Relaxed structures: Ca7In3O2

Hydrostatic pressure was applied to Ca7In3O2. The atoms and the lattice relaxed at each pressure.

Ca7In3O2 (Cmmm), relaxed in r2SCAN (VASP):
{"group": "Cmmm", "cell": {"a": 4.814, "b": 23.931, "c": 4.938}, "sites": [["Ca", "2a", 0, 0, 0], ["Ca", "4i", 0, 0.2005, 0], ["Ca", "4i", 0, 0.3999, 0], ["Ca", "4j", 0, 0.1, 0.5], ["In", "2c", 0, 0.5, 0.5], ["In", "4j", 0, 0.2932, 0.5], ["O", "4i", 0, 0.1027, 0]]}

Ca7In3O2 (Cmmm), relaxed in PBEsol (VASP):
{"group": "Cmmm", "cell": {"a": 4.771, "b": 23.678, "c": 4.889}, "sites": [["Ca", "2a", 0, 0, 0], ["Ca", "4i", 0, 0.2006, 0], ["Ca", "4i", 0, 0.3998, 0], ["Ca", "4j", 0, 0.1004, 0.5], ["In", "2c", 0, 0.5, 0.5], ["In", "4j", 0, 0.2936, 0.5], ["O", "4i", 0, 0.1028, 0]]}

Ca7In3O2 (Cmmm), at 0.5 GPa, relaxed in r2SCAN (VASP):
{"group": "Cmmm", "cell": {"a": 4.8, "b": 23.845, "c": 4.922}, "sites": [["Ca", "2a", 0, 0, 0], ["Ca", "4i", 0, 0.2007, 0], ["Ca", "4i", 0, 0.3999, 0], ["Ca", "4j", 0, 0.1002, 0.5], ["In", "2c", 0, 0.5, 0.5], ["In", "4j", 0, 0.2933, 0.5], ["O", "4i", 0, 0.1027, 0]]}

Ca7In3O2 (Cmmm), at 0.5 GPa, relaxed in PBEsol (VASP):
{"group": "Cmmm", "cell": {"a": 4.758, "b": 23.597, "c": 4.872}, "sites": [["Ca", "2a", 0, 0, 0], ["Ca", "4i", 0, 0.2008, 0], ["Ca", "4i", 0, 0.3997, 0], ["Ca", "4j", 0, 0.1005, 0.5], ["In", "2c", 0, 0.5, 0.5], ["In", "4j", 0, 0.2937, 0.5], ["O", "4i", 0, 0.1028, 0]]}

Ca7In3O2 (Cmmm), at 1 GPa, relaxed in r2SCAN (VASP):
{"group": "Cmmm", "cell": {"a": 4.786, "b": 23.764, "c": 4.907}, "sites": [["Ca", "2a", 0, 0, 0], ["Ca", "4i", 0, 0.2008, 0], ["Ca", "4i", 0, 0.3998, 0], ["Ca", "4j", 0, 0.1003, 0.5], ["In", "2c", 0, 0.5, 0.5], ["In", "4j", 0, 0.2934, 0.5], ["O", "4i", 0, 0.1028, 0]]}

Ca7In3O2 (Cmmm), at 1 GPa, relaxed in PBEsol (VASP):
{"group": "Cmmm", "cell": {"a": 4.743, "b": 23.513, "c": 4.859}, "sites": [["Ca", "2a", 0, 0, 0], ["Ca", "4i", 0, 0.201, 0], ["Ca", "4i", 0, 0.3996, 0], ["Ca", "4j", 0, 0.1006, 0.5], ["In", "2c", 0, 0.5, 0.5], ["In", "4j", 0, 0.2937, 0.5], ["O", "4i", 0, 0.1028, 0]]}

Ca7In3O2 (Cmmm), at 1.5 GPa, relaxed in r2SCAN (VASP):
{"group": "Cmmm", "cell": {"a": 4.773, "b": 23.685, "c": 4.893}, "sites": [["Ca", "2a", 0, 0, 0], ["Ca", "4i", 0, 0.201, 0], ["Ca", "4i", 0, 0.3997, 0], ["Ca", "4j", 0, 0.1005, 0.5], ["In", "2c", 0, 0.5, 0.5], ["In", "4j", 0, 0.2934, 0.5], ["O", "4i", 0, 0.1028, 0]]}

Ca7In3O2 (Cmmm), at 1.5 GPa, relaxed in PBEsol (VASP):
{"group": "Cmmm", "cell": {"a": 4.73, "b": 23.435, "c": 4.845}, "sites": [["Ca", "2a", 0, 0, 0], ["Ca", "4i", 0, 0.2011, 0], ["Ca", "4i", 0, 0.3996, 0], ["Ca", "4j", 0, 0.1008, 0.5], ["In", "2c", 0, 0.5, 0.5], ["In", "4j", 0, 0.2938, 0.5], ["O", "4i", 0, 0.1029, 0]]}
